Relaxed point defects in La4Ti3O12 (R-3)

Each is one defect in a periodic cell, named by the atoms that it adds and removes. Nearby atoms may have rearranged, and its site needn't be the most stable one. Unless it was free, the lattice is the bulk crystal's, which may come from another functional.

One O vacancy (La16O47Ti12, charge +1, atomic moments summing to 0.7 μB), loosely relaxed in r2SCAN:
75
Lattice="-5.5623 -3.2114 8.7376 0 6.4228 8.7376 -5.5623 3.2114 -8.7376" pbc="T T T"
La -5.56 3.191 -5.174
O -4.451 2.019 -3.175
O -7.157 2.792 -3.21
O -5.142 4.769 -3.192
Ti -8.376 1.63 -2.383
Ti -5.552 6.416 -2.387
Ti -2.884 1.495 -2.305
O -2.91 3.352 -1.37
O -1.147 1.121 -1.169
La -5.55 3.229 -1.236
O -6.759 1.1 -1.091
O -8.676 3.193 -1.061
O -6.756 5.332 -1.07
O -3.976 5.943 -1.064
O -5.849 8.032 -1.084
O -9.525 0.518 -1.044
O -3.883 0.588 -0.946
Ti -8.323 4.801 -0.003
O -4.334 4.173 0.954
O -7.124 3.709 1.063
O -5.257 1.533 1.157
La -8.356 1.592 1.194
La -2.778 1.594 1.242
La -5.52 6.432 1.19
Ti -5.569 3.204 2.35
O -5.916 4.862 3.145
O -3.141 0.03 3.193
O -6.814 2.1 3.188
O -1.231 2.067 3.231
O -9.523 2.704 3.187
O -3.973 2.697 3.213
O -4.023 6.897 3.249
O -6.737 7.528 3.188
O -8.638 0.016 3.345
La -5.524 0.034 3.402
La -8.359 4.817 3.463
La -2.786 4.82 3.535
La -2.851 1.614 5.229
La -8.327 1.67 5.195
La -5.625 6.36 5.176
O -5.42 1.498 5.547
O -1.605 3.681 5.544
O -7.159 3.762 5.524
O -9.874 4.311 5.505
O -4.328 4.294 5.498
O -8.022 6.413 5.526
O -2.409 6.363 5.538
O -4.454 -1.09 5.554
Ti -5.577 3.198 6.355
La -8.326 4.839 7.519
La -2.765 4.756 7.536
La -5.565 0.04 7.627
O -3.955 2.622 7.553
O -5.817 4.884 7.595
O -6.718 2.277 7.785
Ti -5.568 -3.189 8.718
Ti -8.324 1.621 8.712
Ti -5.577 6.419 8.731
O -5.258 -1.584 9.801
O -7.114 0.482 9.78
O -4.335 1.108 9.809
O -2.448 3.211 9.786
O -7.121 5.857 9.805
O -1.582 5.896 9.766
O -8.064 3.144 9.93
O -4.373 5.317 9.859
O -9.906 5.39 9.907
La -5.597 3.217 9.974
Ti -5.583 -0.013 11.126
Ti -2.776 4.806 11.091
Ti -8.354 4.824 11.174
O -5.953 1.639 11.931
O -3.996 3.659 11.938
O -6.724 4.384 12.027
La -5.545 3.208 13.971

One interstitial Ag atom (AgLa16O48Ti12, charge +1), loosely relaxed in r2SCAN:
77
Lattice="-5.5623 -3.2114 8.7376 0 6.4228 8.7376 -5.5623 3.2114 -8.7376" pbc="T T T"
La -5.576 3.211 -5.352
O -4.328 2.169 -3.315
O -7.082 2.66 -3.312
O -5.28 4.807 -3.316
Ti -8.346 1.585 -2.414
Ti -2.76 1.616 -2.421
Ti -5.575 6.44 -2.421
La -5.561 3.218 -1.537
O -4.063 0.551 -1.168
O -8.627 3.263 -1.189
O -4.015 5.849 -1.165
O -5.86 8.045 -1.154
O -9.567 0.549 -1.114
O -1.239 1.074 -1.138
O -3.142 3.22 -1.072
O -6.773 5.316 -1.059
O -6.774 1.139 -1.046
La -8.379 1.567 1.194
La -2.731 1.599 1.205
La -5.584 6.454 1.208
O -5.036 1.147 1.317
Ag -5.569 3.187 1.298
O -7.591 3.787 1.294
O -4.052 4.667 1.301
O -8.73 0.038 3.129
O -3.126 0.021 3.134
O -1.238 2.073 3.139
O -9.534 2.708 3.131
O -4.016 6.903 3.137
O -6.733 7.528 3.134
O -6.776 1.99 3.302
O -3.902 2.761 3.301
O -6.007 4.868 3.295
La -8.423 4.853 3.446
La -2.714 4.868 3.443
La -5.54 -0.09 3.454
Ti -5.562 3.21 4.01
La -8.389 1.575 5.146
La -2.727 1.584 5.165
La -5.56 6.476 5.158
O -5.146 1.704 5.428
O -7.071 3.603 5.419
O -4.462 4.319 5.412
O -4.38 -1.101 5.51
O -7.1 -0.445 5.516
O -1.626 3.716 5.524
O -9.874 4.33 5.499
O -7.956 6.37 5.533
O -2.435 6.392 5.505
Ti -5.564 3.214 6.654
La -5.532 -0.042 7.512
La -8.398 4.81 7.52
La -2.759 4.871 7.516
O -6.736 2.105 7.64
O -4.005 2.768 7.633
O -5.943 4.802 7.617
Ti -8.35 1.621 8.713
Ti -2.796 1.596 8.71
Ti -5.547 6.42 8.713
O -4.515 1.071 9.632
O -7.944 3.364 9.645
O -4.245 5.18 9.64
O -1.533 5.877 9.747
O -5.275 -1.628 9.769
O -7.129 0.549 9.805
O -2.481 3.178 9.822
O -9.906 5.359 9.76
O -7.093 5.894 9.8
La -5.565 3.211 9.952
Ti -5.562 0.019 11.048
Ti -2.798 4.804 11.049
Ti -8.331 4.808 11.051
O -5.848 1.637 11.937
O -4.056 3.755 11.946
O -6.786 4.252 11.939
La -5.566 3.206 13.949
Ti -5.564 3.209 17.432

One interstitial Ag atom (AgLa16O48Ti12, charge +3), loosely relaxed in r2SCAN:
77
Lattice="-5.5623 -3.2114 8.7376 0 6.4228 8.7376 -5.5623 3.2114 -8.7376" pbc="T T T"
La -5.596 3.196 -5.302
O -4.289 2.231 -3.302
O -7.051 2.637 -3.258
O -5.303 4.809 -3.305
Ti -8.322 1.612 -2.361
Ti -2.743 1.621 -2.437
Ti -5.574 6.45 -2.432
La -5.487 3.251 -1.457
O -3.967 5.826 -1.265
O -4.166 0.503 -1.236
O -8.664 3.298 -1.162
O -9.602 0.576 -1.07
O -1.256 1.002 -1.149
O -2.987 3.153 -1.099
O -6.827 5.332 -1.052
O -5.827 7.998 -1.095
O -6.816 1.241 -0.878
Ti -2.832 4.781 -0.025
O -4.615 4.26 0.681
La -8.498 1.537 1.156
La -2.642 1.618 1.238
O -1.748 3.858 1.239
La -5.622 6.445 1.215
O -4.928 1.181 1.327
O -7.574 3.874 1.344
Ag -5.784 2.961 1.622
O -6.694 2.033 3.144
O -3.102 0.037 3.165
O -8.718 0.06 3.156
O -1.221 2.076 3.187
O -9.524 2.706 3.162
O -4.067 6.922 3.187
O -6.774 7.495 3.163
O -3.866 2.847 3.314
O -5.946 4.874 3.303
La -5.514 -0.147 3.454
La -8.419 4.894 3.513
La -2.639 4.924 3.514
Ti -5.451 3.299 4.149
La -8.421 1.534 5.152
La -2.701 1.563 5.181
La -5.544 6.536 5.188
O -5.179 1.724 5.438
O -7.084 3.566 5.408
O -4.345 -1.067 5.537
O -7.055 -0.497 5.47
O -1.641 3.73 5.542
O -4.485 4.335 5.487
O -9.891 4.371 5.508
O -2.437 6.372 5.508
O -7.935 6.375 5.627
Ti -5.636 3.196 6.73
La -5.55 -0.08 7.502
La -8.474 4.805 7.545
La -2.76 4.88 7.521
O -6.023 4.805 7.639
O -6.782 2.08 7.705
O -4.072 2.787 7.688
Ti -2.82 1.637 8.691
Ti -5.589 6.401 8.702
Ti -0.039 6.4 8.709
O -4.545 1.046 9.666
O -4.334 5.245 9.701
O -5.375 -1.589 9.771
O -8.193 3.199 9.751
O -2.532 3.228 9.816
O -9.929 5.399 9.82
O -1.558 5.849 9.763
O -7.133 5.855 9.807
La -5.611 3.196 10.004
Ti -5.54 0.026 11.11
Ti -8.383 4.825 11.091
Ti -2.799 4.808 11.073
O -6.822 4.215 11.925
O -5.807 1.652 11.979
O -4.086 3.789 11.973
La -5.556 3.247 13.987

One interstitial Ag atom (AgLa16O48Ti12, charge -1), loosely relaxed in r2SCAN:
77
Lattice="-5.5623 -3.2114 8.7376 0 6.4228 8.7376 -5.5623 3.2114 -8.7376" pbc="T T T"
La -5.569 3.213 -5.362
O -4.318 2.188 -3.31
O -7.07 2.642 -3.303
O -5.296 4.804 -3.309
Ti -8.346 1.578 -2.402
Ti -2.759 1.621 -2.405
Ti -5.584 6.436 -2.404
La -5.556 3.216 -1.504
O -4.058 0.565 -1.169
O -8.628 3.245 -1.182
O -4.036 5.849 -1.158
O -5.897 8.045 -1.151
O -9.564 0.516 -1.128
O -1.222 1.094 -1.139
O -3.161 3.194 -1.057
O -6.748 5.301 -1.051
O -6.788 1.172 -1.018
La -8.349 1.59 1.22
La -2.765 1.615 1.23
La -5.572 6.416 1.232
O -5.052 1.145 1.317
O -7.588 3.81 1.296
O -4.031 4.652 1.31
Ag -5.568 3.195 1.407
O -8.752 0.027 3.113
O -3.132 0.009 3.143
O -1.214 2.055 3.123
O -9.543 2.715 3.138
O -4.006 6.908 3.142
O -6.73 7.554 3.117
O -6.814 1.957 3.338
O -3.844 2.746 3.349
O -6.024 4.925 3.343
La -8.384 4.835 3.447
La -5.556 -0.046 3.452
La -2.744 4.84 3.45
Ti -5.556 3.211 4.191
La -8.396 1.57 5.138
La -5.554 6.487 5.144
La -2.726 1.574 5.158
O -5.116 1.578 5.439
O -7.203 3.633 5.433
O -4.374 4.418 5.427
O -4.373 -1.136 5.504
O -7.103 -0.442 5.515
O -1.63 3.703 5.52
O -9.912 4.349 5.501
O -7.941 6.373 5.535
O -2.406 6.411 5.504
Ti -5.566 3.213 6.547
La -5.528 -0.019 7.49
La -8.385 4.79 7.492
La -2.788 4.864 7.489
O -6.783 2.078 7.607
O -3.965 2.742 7.606
O -5.946 4.85 7.595
Ti -8.323 1.616 8.689
Ti -2.804 1.621 8.685
Ti -5.564 6.403 8.688
O -4.515 1.077 9.633
O -7.944 3.37 9.641
O -4.239 5.181 9.635
O -5.231 -1.634 9.763
O -7.115 0.523 9.784
O -2.459 3.205 9.79
O -9.927 5.333 9.755
O -7.109 5.901 9.794
O -1.539 5.921 9.757
La -5.565 3.213 9.874
Ti -5.56 0.027 11.033
Ti -8.323 4.802 11.034
Ti -2.805 4.802 11.034
O -5.872 1.64 11.913
O -4.046 3.729 11.919
O -6.772 4.265 11.917
La -5.571 3.206 13.925
Ti -5.565 3.208 17.432

One interstitial Ag atom (AgLa16O48Ti12, atomic moments summing to 0.9 μB), loosely relaxed in r2SCAN:
77
Lattice="-5.5623 -3.2114 8.7376 0 6.4228 8.7376 -5.5623 3.2114 -8.7376" pbc="T T T"
La -5.569 3.213 -5.354
O -4.324 2.179 -3.31
O -7.076 2.649 -3.308
O -5.291 4.805 -3.309
Ti -8.347 1.581 -2.409
Ti -2.759 1.62 -2.414
Ti -5.58 6.44 -2.414
La -5.56 3.216 -1.516
O -4.064 0.557 -1.173
O -8.624 3.261 -1.196
O -4.02 5.847 -1.168
O -5.875 8.047 -1.153
O -9.566 0.539 -1.116
O -1.234 1.085 -1.133
O -3.155 3.206 -1.06
O -6.783 1.155 -1.031
O -6.754 5.312 -1.047
La -8.364 1.57 1.208
La -2.744 1.608 1.213
La -5.581 6.44 1.216
O -5.04 1.145 1.312
O -7.592 3.789 1.287
O -4.042 4.669 1.302
Ag -5.565 3.193 1.357
O -8.74 0.032 3.123
O -3.131 0.016 3.137
O -1.228 2.065 3.132
O -9.538 2.711 3.134
O -4.011 6.904 3.138
O -6.73 7.543 3.127
O -6.791 1.979 3.323
O -3.882 2.756 3.325
O -6.014 4.89 3.32
La -8.4 4.845 3.441
La -2.729 4.849 3.447
La -5.557 -0.066 3.451
Ti -5.561 3.21 4.119
La -8.394 1.572 5.143
La -2.725 1.582 5.16
La -5.561 6.484 5.152
O -5.123 1.623 5.437
O -7.155 3.623 5.429
O -4.406 4.384 5.424
O -4.376 -1.122 5.505
O -7.103 -0.442 5.517
O -1.627 3.71 5.523
O -9.895 4.338 5.497
O -7.953 6.373 5.532
O -2.416 6.406 5.505
Ti -5.564 3.214 6.587
La -5.531 -0.026 7.497
La -8.388 4.8 7.502
La -2.774 4.865 7.497
O -6.762 2.086 7.625
O -3.98 2.757 7.623
O -5.948 4.83 7.607
Ti -8.337 1.617 8.698
Ti -2.797 1.608 8.695
Ti -5.557 6.413 8.697
O -4.515 1.068 9.63
O -7.943 3.369 9.641
O -4.239 5.181 9.636
O -5.259 -1.632 9.77
O -7.128 0.541 9.802
O -2.474 3.179 9.821
O -9.912 5.349 9.757
O -7.093 5.899 9.804
O -1.536 5.891 9.75
La -5.563 3.21 9.909
Ti -5.561 0.022 11.041
Ti -8.326 4.803 11.043
Ti -2.802 4.803 11.042
O -5.857 1.639 11.923
O -4.054 3.745 11.933
O -6.779 4.255 11.927
La -5.567 3.204 13.933
Ti -5.565 3.209 17.431

One interstitial Ag atom (AgLa16O48Ti12, charge +2, atomic moments summing to 0.9 μB), loosely relaxed in r2SCAN:
77
Lattice="-5.5623 -3.2114 8.7376 0 6.4228 8.7376 -5.5623 3.2114 -8.7376" pbc="T T T"
La -5.561 3.188 -5.323
O -4.349 2.211 -3.27
O -7.079 2.635 -3.335
O -5.345 4.817 -3.312
Ti -8.373 1.602 -2.448
Ti -2.809 1.642 -2.38
Ti -5.603 6.457 -2.443
La -5.667 3.272 -1.479
O -4.088 0.517 -1.163
O -3.955 5.824 -1.221
O -5.822 8.104 -1.21
O -9.571 0.62 -1.09
O -1.274 1.079 -1.085
O -6.775 5.487 -1.078
O -6.789 1.128 -1.043
O -3.24 3.169 -0.939
Ti -8.321 4.791 -0.038
O -7.134 3.593 0.78
La -2.652 1.524 1.147
La -8.346 1.56 1.211
La -5.649 6.502 1.221
O -5.083 1.105 1.338
O -4.071 4.803 1.325
Ag -5.225 3.143 1.495
O -8.711 0.028 3.139
O -3.144 0.03 3.129
O -1.252 2.066 3.142
O -9.52 2.696 3.148
O -6.759 7.537 3.15
O -3.959 2.817 3.241
O -4.048 6.937 3.152
O -6.813 2.024 3.297
O -6.092 4.876 3.287
La -2.704 4.923 3.449
La -5.59 -0.096 3.481
La -8.482 4.89 3.492
Ti -5.662 3.256 4.066
La -2.727 1.592 5.135
La -8.438 1.592 5.165
La -5.576 6.512 5.17
O -5.14 1.715 5.417
O -7.083 3.6 5.444
O -4.481 4.321 5.412
O -4.424 -1.126 5.484
O -1.621 3.771 5.467
O -9.869 4.34 5.484
O -7.982 6.366 5.532
O -2.473 6.422 5.525
O -7.138 -0.408 5.587
Ti -5.536 3.194 6.679
O -3.087 0.16 7.367
La -5.514 -0.063 7.505
La -8.409 4.818 7.517
La -2.745 4.877 7.494
O -6.727 2.066 7.634
O -5.959 4.777 7.633
O -3.997 2.78 7.665
Ti -8.331 1.625 8.696
Ti -11.099 6.419 8.689
Ti -5.572 6.397 8.688
O -4.225 5.16 9.634
O -4.325 0.963 9.67
O -7.916 3.33 9.659
O -9.89 5.35 9.739
O -1.528 5.787 9.723
O -5.29 -1.664 9.817
O -7.085 0.538 9.787
O -7.116 5.875 9.796
O -2.511 3.028 9.944
La -5.54 3.18 9.956
Ti -8.337 4.807 11.046
Ti -5.566 -0.023 11.063
Ti -2.827 4.815 11.068
O -5.813 1.629 11.905
O -4.096 3.78 11.962
O -6.808 4.227 11.951
La -5.609 3.206 13.968

One interstitial C atom (CLa16O48Ti12, charge +2), loosely relaxed in r2SCAN:
77
Lattice="-5.5623 -3.2114 8.7376 0 6.4228 8.7376 -5.5623 3.2114 -8.7376" pbc="T T T"
La -5.558 3.188 -5.227
O -4.353 2.141 -3.202
O -7.099 2.725 -3.215
O -5.262 4.769 -3.191
Ti -8.327 1.618 -2.379
Ti -2.762 1.605 -2.366
Ti -5.557 6.419 -2.372
La -5.564 3.216 -1.193
O -5.849 8.101 -1.151
O -4.036 0.53 -1.072
O -9.601 0.556 -1.095
O -8.643 3.21 -1.055
O -3.106 3.238 -1.09
O -4.033 5.897 -1.078
O -6.813 1.107 -1.029
O -1.243 1.125 -1.04
O -6.777 5.375 -1.009
Ti -0.016 0.031 0.016
Ti -8.287 4.748 0.043
Ti -2.79 4.835 0.017
Ti -5.549 0.073 0.05
O -7.149 3.7 1.141
O -4.313 4.329 1.086
La -8.347 1.576 1.208
O -5.242 1.579 1.166
La -2.754 1.661 1.21
La -5.593 6.427 1.208
Ti -5.462 3.282 2.448
O -3.738 2.814 3.14
O -6.006 4.983 3.117
O -8.723 0.022 3.209
O -3.162 0.06 3.155
O -1.175 2.045 3.204
O -9.474 2.707 3.196
O -4.041 6.916 3.211
O -6.775 7.56 3.203
O -6.792 1.936 3.362
La -5.538 -0.238 3.483
La -8.407 4.888 3.468
La -2.693 4.904 3.56
C -6.057 2.682 4.298
La -2.748 1.624 5.117
O -5.319 1.834 5.146
O -6.915 3.453 5.119
La -5.575 6.448 5.2
La -8.467 1.487 5.316
O -7.081 -0.474 5.547
O -1.596 3.706 5.541
O -4.375 -1.01 5.56
O -9.804 4.29 5.556
O -4.323 4.427 5.586
O -7.985 6.364 5.56
O -2.354 6.387 5.587
Ti -5.458 3.343 6.6
O -6.822 2.141 7.532
La -5.559 -0.009 7.594
O -4.046 2.629 7.568
La -8.442 4.844 7.631
O -6.001 4.823 7.593
La -2.722 4.846 7.558
O -5.23 -1.588 9.805
O -7.066 0.591 9.805
O -4.336 1.084 9.804
O -8.023 3.246 9.77
O -2.533 3.19 9.844
O -4.364 5.296 9.764
O -9.882 5.357 9.788
O -1.553 5.88 9.784
O -7.091 5.886 9.857
La -5.575 3.18 10.002
Ti -5.514 -0.008 11.141
Ti -8.369 4.816 11.121
Ti -2.779 4.834 11.088
O -5.827 1.629 11.991
O -4.076 3.796 11.983
O -6.806 4.202 11.965
La -5.509 3.186 14.055

One interstitial C atom (CLa16O48Ti12, charge +4), loosely relaxed in r2SCAN:
77
Lattice="-5.5623 -3.2114 8.7376 0 6.4228 8.7376 -5.5623 3.2114 -8.7376" pbc="T T T"
La -5.592 3.161 -5.338
O -7.058 2.625 -3.259
O -4.304 2.247 -3.236
O -5.447 4.776 -3.22
Ti -8.323 1.586 -2.405
Ti -2.734 1.628 -2.375
Ti -5.576 6.446 -2.362
La -5.591 3.195 -1.217
O -8.613 3.304 -1.16
O -3.993 5.849 -1.175
O -4.104 0.546 -1.138
O -9.609 0.605 -1.083
O -3.104 3.228 -1.072
O -5.802 8.095 -1.143
O -6.862 1.105 -1.007
O -1.282 1.101 -1.022
O -6.755 5.415 -0.953
Ti -5.561 0.081 0.049
Ti -8.281 4.764 0.034
O -4.392 4.344 0.986
O -5.242 1.628 1.13
O -7.163 3.663 1.136
La -8.371 1.554 1.178
La -2.727 1.644 1.208
La -5.585 6.485 1.199
Ti -5.37 3.374 2.199
O -8.713 0.055 3.18
O -3.113 0.053 3.165
O -1.219 2.065 3.179
O -9.466 2.7 3.192
O -3.89 2.847 3.174
O -5.947 4.84 3.169
O -4.051 6.935 3.205
O -6.765 7.498 3.194
O -6.605 2.023 3.447
La -8.382 4.877 3.448
La -5.49 -0.284 3.456
La -2.707 4.91 3.589
C -6.225 2.418 4.608
La -2.623 1.576 5.125
O -5.291 1.816 5.246
O -6.898 3.356 5.203
La -5.544 6.539 5.21
La -8.699 1.39 5.283
O -4.374 -1.034 5.543
O -9.819 4.273 5.526
O -7.078 -0.431 5.552
O -1.621 3.742 5.564
O -4.361 4.46 5.615
O -7.974 6.323 5.563
O -2.365 6.405 5.572
Ti -5.403 3.421 6.703
La -5.529 -0.044 7.58
O -6.757 2.131 7.576
La -8.477 4.846 7.62
La -2.691 4.916 7.563
O -4.016 2.738 7.668
O -6.034 4.839 7.658
Ti -5.565 -3.167 8.741
Ti -8.265 1.642 8.674
O -8.058 3.257 9.741
O -5.263 -1.6 9.82
O -7.111 0.597 9.822
O -4.349 1.044 9.776
O -4.335 5.336 9.77
O -9.866 5.385 9.786
O -1.514 5.847 9.803
O -2.526 3.152 9.912
O -7.054 5.905 9.906
La -5.575 3.172 10.008
Ti -5.512 0.004 11.139
Ti -8.356 4.82 11.118
Ti -2.773 4.81 11.084
O -5.824 1.63 11.984
O -4.086 3.806 11.985
O -6.812 4.186 11.968
La -5.505 3.17 14.026

One interstitial C atom (CLa16O48Ti12), loosely relaxed in r2SCAN:
77
Lattice="-5.5623 -3.2114 8.7376 0 6.4228 8.7376 -5.5623 3.2114 -8.7376" pbc="T T T"
La -5.491 3.177 -5.262
O -4.368 2.138 -3.209
O -7.077 2.707 -3.213
O -5.302 4.798 -3.192
Ti -8.35 1.63 -2.377
Ti -2.762 1.65 -2.366
Ti -5.597 6.455 -2.348
La -5.58 3.223 -1.193
O -9.607 0.513 -1.109
O -3.145 3.24 -1.1
O -4.023 5.899 -1.108
O -5.94 8.062 -1.092
O -4.039 0.598 -1.011
O -6.812 1.128 -0.999
O -1.227 1.148 -1.046
O -8.631 3.183 -1.048
O -6.78 5.36 -1.02
Ti -0.021 0.011 0.004
Ti -8.344 4.802 -0.003
Ti -2.776 4.814 0.009
O -4.304 4.31 1.084
La -8.3 1.615 1.181
La -2.778 1.634 1.204
O -7.151 3.721 1.154
La -5.601 6.4 1.205
O -5.297 1.538 1.322
Ti -5.43 3.241 2.494
O -3.601 2.85 3.113
O -8.672 0.025 3.178
O -3.168 0.039 3.179
O -1.128 1.997 3.162
O -9.479 2.707 3.208
O -5.965 4.923 3.187
O -4.038 6.924 3.189
O -6.747 7.542 3.188
La -5.559 -0.218 3.417
O -6.817 2.048 3.592
La -8.363 4.829 3.559
La -2.703 4.929 3.552
C -5.742 2.514 4.372
O -5.078 1.539 5.139
La -2.641 1.603 5.103
La -5.583 6.472 5.202
La -8.461 1.618 5.365
O -7.101 -0.439 5.544
O -1.623 3.732 5.53
O -9.968 4.382 5.538
O -7.987 6.44 5.533
O -4.39 -1.075 5.551
O -7.403 3.844 5.622
O -4.314 4.472 5.557
O -2.389 6.42 5.597
Ti -5.626 3.281 6.244
O -6.81 2.068 7.472
La -2.849 4.801 7.523
La -5.533 0.016 7.557
O -4.029 2.605 7.565
La -8.365 4.833 7.551
O -5.898 4.886 7.615
Ti -5.566 6.418 8.733
O -7.053 0.546 9.739
O -7.988 3.215 9.746
O -5.168 -1.604 9.793
O -4.342 1.066 9.79
O -2.522 3.222 9.812
O -9.924 5.329 9.816
O -4.36 5.309 9.811
O -7.112 5.868 9.833
O -1.552 5.923 9.826
La -5.538 3.171 9.922
Ti -5.502 -0.016 11.109
Ti -8.359 4.821 11.08
Ti -2.775 4.824 11.104
O -5.865 1.617 11.928
O -6.801 4.2 11.941
O -4.058 3.751 11.965
La -5.547 3.225 14.036

One interstitial C atom (CLa16O48Ti12, charge +1, atomic moments summing to 0.8 μB), loosely relaxed in r2SCAN:
77
Lattice="-5.5623 -3.2114 8.7376 0 6.4228 8.7376 -5.5623 3.2114 -8.7376" pbc="T T T"
La -5.492 3.189 -5.271
O -4.358 2.153 -3.21
O -7.079 2.705 -3.22
O -5.306 4.796 -3.199
Ti -8.347 1.627 -2.383
Ti -2.759 1.642 -2.365
Ti -5.593 6.451 -2.351
La -5.578 3.223 -1.195
O -9.609 0.519 -1.111
O -3.139 3.238 -1.091
O -4.021 5.89 -1.113
O -5.925 8.059 -1.09
O -4.039 0.588 -1.02
O -6.814 1.109 -1.019
O -1.23 1.14 -1.04
O -8.625 3.183 -1.047
O -6.788 5.36 -1.024
Ti -5.563 0.021 0.009
Ti -0.018 0.015 0.005
Ti -8.345 4.803 -0.005
O -4.346 4.31 1.077
La -8.309 1.602 1.172
La -2.779 1.633 1.205
O -7.148 3.719 1.154
La -5.601 6.428 1.191
O -5.309 1.561 1.271
Ti -5.423 3.314 2.424
O -3.668 2.851 3.121
O -8.662 0.03 3.182
O -3.169 0.049 3.178
O -1.143 2.01 3.172
O -9.459 2.703 3.206
O -5.981 4.926 3.182
O -4.042 6.923 3.193
O -6.747 7.547 3.184
La -5.548 -0.277 3.416
O -6.729 2.002 3.57
La -8.39 4.85 3.554
La -2.681 4.934 3.556
C -5.744 2.479 4.362
La -2.645 1.601 5.11
O -5.162 1.567 5.171
La -5.58 6.507 5.19
La -8.477 1.582 5.37
O -7.096 -0.451 5.548
O -1.623 3.727 5.532
O -9.947 4.37 5.542
O -7.988 6.424 5.53
O -4.387 -1.057 5.552
O -7.36 3.771 5.617
O -4.317 4.484 5.552
O -2.38 6.413 5.597
Ti -5.595 3.354 6.303
O -6.807 2.069 7.53
O -4.042 2.614 7.545
La -8.37 4.832 7.545
La -2.826 4.813 7.535
La -5.534 0.003 7.57
O -5.898 4.854 7.616
Ti -8.312 1.612 8.732
O -5.178 -1.602 9.797
O -7.073 0.547 9.773
O -4.345 1.064 9.784
O -8.009 3.212 9.755
O -2.534 3.222 9.809
O -9.916 5.34 9.818
O -4.366 5.321 9.812
O -7.105 5.859 9.83
O -1.556 5.916 9.817
La -5.54 3.173 9.926
Ti -5.499 -0.016 11.119
Ti -8.367 4.821 11.084
Ti -2.772 4.831 11.1
O -5.839 1.616 11.941
O -6.811 4.176 11.942
O -4.065 3.772 11.969
La -5.534 3.214 14.058

One interstitial C atom (CLa16O48Ti12, charge +3, atomic moments summing to 0.8 μB), loosely relaxed in r2SCAN:
77
Lattice="-5.5623 -3.2114 8.7376 0 6.4228 8.7376 -5.5623 3.2114 -8.7376" pbc="T T T"
La -5.57 3.168 -5.282
O -4.323 2.205 -3.222
O -7.075 2.673 -3.241
O -5.349 4.772 -3.204
Ti -8.32 1.605 -2.387
Ti -2.749 1.621 -2.371
Ti -5.573 6.429 -2.363
La -5.577 3.214 -1.184
O -5.823 8.107 -1.152
O -4.085 0.522 -1.133
O -9.603 0.586 -1.079
O -3.106 3.227 -1.076
O -8.634 3.275 -1.126
O -4.026 5.864 -1.114
O -6.844 1.117 -1.013
O -1.267 1.12 -1.023
O -6.774 5.408 -0.982
Ti -8.288 4.754 0.042
Ti -5.551 0.078 0.052
O -4.358 4.316 1.043
O -5.225 1.603 1.132
O -7.15 3.684 1.124
La -8.358 1.572 1.194
La -2.733 1.656 1.215
La -5.582 6.441 1.211
Ti -5.408 3.323 2.346
O -5.977 4.917 3.143
O -8.708 0.04 3.195
O -3.143 0.058 3.158
O -1.191 2.051 3.196
O -9.463 2.701 3.2
O -3.798 2.831 3.166
O -4.047 6.93 3.215
O -6.773 7.526 3.201
O -6.689 1.976 3.36
La -5.514 -0.268 3.478
La -8.398 4.886 3.468
La -2.689 4.919 3.584
C -6.138 2.555 4.433
La -2.687 1.596 5.127
O -6.914 3.406 5.129
O -5.299 1.826 5.173
La -5.556 6.499 5.22
La -8.571 1.446 5.31
O -7.076 -0.452 5.55
O -1.61 3.721 5.548
O -9.805 4.271 5.548
O -4.378 -1.031 5.554
O -4.345 4.446 5.597
O -7.984 6.345 5.565
O -2.351 6.398 5.584
Ti -5.44 3.383 6.646
O -6.812 2.136 7.531
La -5.549 -0.013 7.582
O -4.053 2.694 7.63
La -8.463 4.837 7.627
O -6.031 4.835 7.608
La -2.708 4.873 7.555
Ti -8.317 1.63 8.726
Ti -5.576 -3.174 8.75
O -5.246 -1.596 9.818
O -7.083 0.6 9.816
O -4.34 1.059 9.793
O -8.042 3.248 9.756
O -4.349 5.311 9.752
O -9.876 5.369 9.79
O -1.539 5.86 9.791
O -2.53 3.169 9.886
O -7.076 5.893 9.875
La -5.574 3.171 10.007
Ti -5.506 -0.006 11.145
Ti -8.362 4.817 11.121
Ti -2.773 4.824 11.086
O -5.813 1.627 11.991
O -4.087 3.809 11.984
O -6.811 4.189 11.966
La -5.505 3.165 14.049
